Relaxed structures from a DFT study of a free-standing (112) film of 8 cation layers cut from tetragonal (P42/nmc) ZrO2; indexed on a 3.6 × 3.6 × 5.2 Å cell, with 3 H2O taken up on each face per 37 Å² cell

They can include metastable forms, forms that only their symmetry keeps from distorting, and reference structures, such as a clean host or a free molecule. Many lattices were held, and may come from another functional. Learned potentials proposed many of the starting structures, and made any amorphous part.

A film (12 H, 38 O and 16 Zr atoms), relaxed in r2SCAN+rVV10:
66
Lattice="5.0837 0 0 0 7.2749 0 0 0 31.8" pbc="T T F"
H 4.305 1.502 7.032
O 4.797 2.348 7
H 1.763 3.603 6.985
H 4.086 3.011 7.093
H 2.955 6.652 7.158
O 2.447 4.029 7.514
O 3.241 0.098 7.729
H 0.596 2.168 8.412
H 4.615 5.522 8.462
O 1.179 2.085 9.221
O 4.415 5.035 9.268
Zr 2.576 3.995 9.526
Zr 2.597 0.506 9.599
O 3.68 2.293 9.808
O 1.727 5.932 9.82
O 4.074 0.099 10.942
O 1.348 3.765 11.206
Zr 0.185 5.752 11.24
Zr 5.078 2.185 11.293
O 1.452 0.67 11.47
O 3.899 4.204 11.54
O 3.876 1.977 12.941
O 1.351 5.717 12.953
Zr 2.588 4.054 13.138
Zr 2.541 0.405 13.229
O 3.865 6.092 13.329
O 1.344 2.41 13.406
O 1.253 0.265 14.81
O 3.842 3.897 14.774
Zr 0.031 2.278 14.976
Zr 5.073 5.9 14.971
O 3.794 0.669 15.184
O 1.288 4.3 15.162
O 1.254 2.127 16.638
O 3.832 5.759 16.617
Zr 2.553 0.529 16.83
Zr 2.512 4.149 16.824
O 3.782 2.53 17.028
O 1.289 6.163 16.989
O 1.197 4.019 18.393
O 3.761 0.335 18.473
Zr 0.002 6.023 18.571
Zr 5.039 2.373 18.663
O 1.191 0.712 18.847
O 3.75 4.452 18.86
O 3.728 2.224 20.261
O 1.091 5.758 20.33
Zr 2.549 4.243 20.509
Zr 2.359 0.675 20.56
O 1.195 2.663 20.594
O 3.553 6.328 20.86
O 0.816 0.496 21.98
O 3.948 4.135 21.993
Zr 5.031 5.921 22.201
Zr 5.051 2.432 22.274
O 3.212 1.393 22.532
O 1.366 4.345 22.58
H 3.013 0.906 23.339
H 1.949 4.264 23.389
O 4.388 6.335 24.071
O 0.096 2.403 24.287
H 4.676 7.057 24.639
H 3.542 3.426 24.707
H 0.779 2.831 24.815
O 2.831 4.09 24.8
H 3.323 4.936 24.768

A film (12 H, 38 O and 16 Zr atoms), relaxed in r2SCAN+rVV10:
66
Lattice="5.0837 0 0 0 7.2749 0 0 0 32" pbc="T T F"
H 0.617 3.24 6.978
O 4.948 2.622 7.059
H 4.148 3.166 7.162
H 2.427 4.896 7.195
H 3.891 0.682 7.308
O 2.287 4.043 7.625
O 3.429 0.071 7.894
H 0.586 2.141 8.539
H 4.429 5.698 8.579
O 1.191 2.041 9.319
O 4.337 5.12 9.351
Zr 2.608 0.477 9.674
Zr 2.576 3.985 9.655
O 3.685 2.292 9.898
O 1.691 5.937 9.894
O 4.003 0.103 11.112
O 1.298 3.778 11.286
Zr 0.165 5.768 11.32
Zr 5.064 2.176 11.411
O 1.401 0.651 11.574
O 3.849 4.228 11.615
O 3.83 2.006 13.036
O 1.31 5.709 13.046
Zr 2.569 4.061 13.242
Zr 2.53 0.402 13.307
O 1.301 2.423 13.483
O 3.819 6.074 13.455
O 1.253 0.267 14.901
O 3.829 3.897 14.876
Zr 0.021 2.283 15.081
Zr 5.065 5.908 15.069
O 3.796 0.672 15.276
O 1.281 4.306 15.263
O 1.261 2.133 16.732
O 3.829 5.761 16.72
Zr 2.557 0.529 16.925
Zr 2.516 4.153 16.917
O 3.798 2.542 17.117
O 1.29 6.167 17.098
O 3.81 0.366 18.534
O 1.239 4.012 18.518
Zr 0.007 6.036 18.687
Zr 5.049 2.373 18.757
O 1.232 0.729 18.95
O 3.792 4.43 18.961
O 3.768 2.205 20.381
O 1.133 5.789 20.423
Zr 2.551 4.262 20.583
Zr 2.365 0.668 20.681
O 1.234 2.659 20.714
O 3.615 6.335 20.881
O 0.841 0.5 22.107
O 3.93 4.145 22.097
Zr 5.038 2.452 22.344
Zr 5.005 5.961 22.323
O 3.279 1.315 22.649
O 1.34 4.399 22.678
H 3.188 0.738 23.422
H 1.945 4.302 23.458
O 4.181 6.366 24.102
O 0.244 2.401 24.374
H 3.72 5.754 24.688
H 0.105 1.55 24.808
H 3.465 3.277 24.84
O 2.666 3.822 24.945
H 1.912 3.205 25.022

A film (12 H, 38 O and 16 Zr atoms), relaxed in r2SCAN+rVV10:
66
Lattice="5.0837 0 0 0 7.2749 0 0 0 31.9" pbc="T T F"
H 1.845 3.925 7.008
H 3.625 7.187 7.14
H 1.663 6.126 7.585
O 2.158 4.521 7.69
O 1.493 7.107 7.683
H 0.481 7.212 7.773
O 4.065 0.022 7.988
H 0.526 2.138 8.539
H 4.517 5.604 8.645
O 1.25 2.145 9.177
O 4.507 4.928 9.346
Zr 2.643 0.468 9.528
Zr 2.591 4.001 9.634
O 3.711 2.29 9.738
O 1.913 5.919 10.123
O 4.312 0.095 10.765
Zr 0.015 2.12 11.251
O 1.351 3.73 11.314
Zr 0.147 5.67 11.322
O 1.708 0.872 11.466
O 3.908 4.083 11.609
O 4.17 1.785 13.002
O 1.387 5.791 12.991
Zr 2.594 4.14 13.21
Zr 2.574 0.446 13.287
O 3.923 6.097 13.288
O 1.614 2.393 13.609
O 3.934 3.902 14.762
O 1.288 0.251 14.877
Zr 0.088 2.263 14.979
Zr 5.079 5.91 15.023
O 1.343 4.349 15.193
O 3.828 0.659 15.257
O 3.808 5.766 16.645
O 1.219 2.096 16.707
Zr 2.551 0.522 16.875
Zr 2.461 4.166 16.925
O 1.264 6.179 17.033
O 3.714 2.532 17.124
O 0.952 4.04 18.309
O 3.702 0.332 18.609
Zr 5.056 5.99 18.616
Zr 5.031 2.301 18.696
O 1.153 0.65 18.908
O 3.481 4.628 18.901
O 3.716 2.341 20.292
O 0.847 5.572 20.435
Zr 2.391 0.755 20.579
O 1.189 2.702 20.594
Zr 2.527 4.308 20.643
O 3.324 6.335 21.127
O 0.631 0.513 21.784
O 3.916 4.14 22.155
Zr 5.034 2.43 22.27
Zr 4.982 5.964 22.374
O 3.12 1.5 22.556
O 1.293 4.29 22.725
H 3.107 0.826 23.259
H 2.019 4.302 23.36
O 3.558 6.401 23.913
H 2.056 6.496 24.133
O 0.382 1.916 24.216
O 1.046 6.603 24.223
H 0.878 0.309 24.32
H 3.999 6.511 24.761
H 0.707 2.514 24.892

A film (12 H, 38 O and 16 Zr atoms), relaxed in r2SCAN+rVV10:
66
Lattice="5.0837 0 0 0 7.2749 0 0 0 31.9" pbc="T T F"
H 2.665 0.449 6.998
H 1.612 3.446 7.138
H 3.554 2.445 7.66
O 3.056 0.852 7.776
O 3.743 3.423 7.764
H 4.762 3.515 7.829
O 1.168 3.546 7.985
H 4.608 5.818 8.549
H 0.685 1.893 8.678
O 3.944 5.755 9.246
O 0.665 1.205 9.369
Zr 2.54 4.05 9.555
Zr 2.604 0.299 9.715
O 1.467 5.872 9.679
O 3.242 2.236 10.228
O 0.763 3.687 10.661
Zr 0.099 5.692 11.218
Zr 0.019 1.947 11.338
O 3.866 0.066 11.439
O 3.353 4.596 11.511
O 1.317 0.302 11.592
O 3.864 2.239 13.003
O 0.817 5.157 13.023
Zr 2.599 0.543 13.247
O 1.323 2.413 13.152
Zr 2.632 4.07 13.356
O 3.346 6.026 13.874
O 0.793 0.242 14.365
Zr 0.08 2.206 14.873
Zr 0.076 5.727 14.997
O 3.886 3.88 15.093
O 3.329 1.123 15.208
O 1.348 4.036 15.242
O 0.787 1.664 16.695
O 3.89 6.027 16.661
O 1.345 6.182 16.812
Zr 2.618 4.337 16.906
Zr 2.622 0.581 17.032
O 3.335 2.545 17.54
O 0.806 4.035 18.031
Zr 0.09 5.992 18.548
Zr 0.057 2.245 18.657
O 3.865 0.373 18.752
O 1.323 0.549 18.899
O 3.362 4.904 18.879
O 3.859 2.483 20.311
O 0.814 5.466 20.391
O 1.325 2.72 20.466
Zr 2.561 0.837 20.567
Zr 2.643 4.367 20.685
O 3.305 6.372 21.244
O 0.7 0.549 21.675
Zr 0.064 2.486 22.189
O 4.01 4.187 22.224
Zr 0 6.009 22.347
O 3.207 1.58 22.535
O 1.403 4.303 22.655
H 3.229 0.89 23.225
H 2.064 4.238 23.355
O 3.713 6.515 23.918
O 0.52 1.935 24.128
H 2.224 6.542 24.073
O 1.204 6.634 24.138
H 1.016 0.338 24.241
H 4.156 6.611 24.766
H 0.101 2.317 24.902
